Relaxed crystal structures

Ta2Te (P21/m), relaxed in r2SCAN:
{"group": "P2_1/m", "cell": {"a": 9.661, "b": 3.493, "c": 8.735, "beta": 123.22}, "sites": [["Ta", "2e", 0.1255, 0.25, 1.0017], ["Ta", "2e", 0.6415, 0.25, 0.0317], ["Ta", "2e", 0.0644, 0.25, 0.2991], ["Ta", "2e", 0.7021, 0.25, 0.6783], ["Te", "2e", 0.5081, 0.25, 0.2776], ["Te", "2e", 0.1588, 0.25, 0.6794]]}

Ta7Mo5 (Cmmm), relaxed in r2SCAN:
{"group": "Cmmm", "cell": {"a": 6.486, "b": 19.466, "c": 3.214}, "sites": [["Ta", "2a", 0, 0, 0], ["Ta", "4i", 0, 0.1701, 0], ["Ta", "8q", 0.2399, 0.4162, 0.5], ["Mo", "2b", 0.5, 0, 0], ["Mo", "4f", 0.25, 0.25, 0.5], ["Mo", "4i", 0, 0.3303, 0]]}

Ta5Sn4 (I4/m), relaxed in r2SCAN:
{"group": "I4/m", "cell": {"a": 10.313, "c": 3.503}, "sites": [["Ta", "2a", 0, 0, 0], ["Ta", "8h", 0.3202, 0.3724, 0], ["Sn", "8h", 0.0495, 0.3076, 0]]}

Ta7Mo5 (P4/mmm), relaxed in r2SCAN:
{"group": "P4/mmm", "cell": {"a": 3.223, "c": 19.472}, "sites": [["Mo", "1a", 0, 0, 0], ["Ta", "2h", 0.5, 0.5, 0.0808], ["Ta", "2g", 0, 0, 0.1722], ["Mo", "2h", 0.5, 0.5, 0.2519], ["Ta", "2g", 0, 0, 0.3352], ["Mo", "2h", 0.5, 0.5, 0.4177], ["Ta", "1b", 0, 0, 0.5]]}
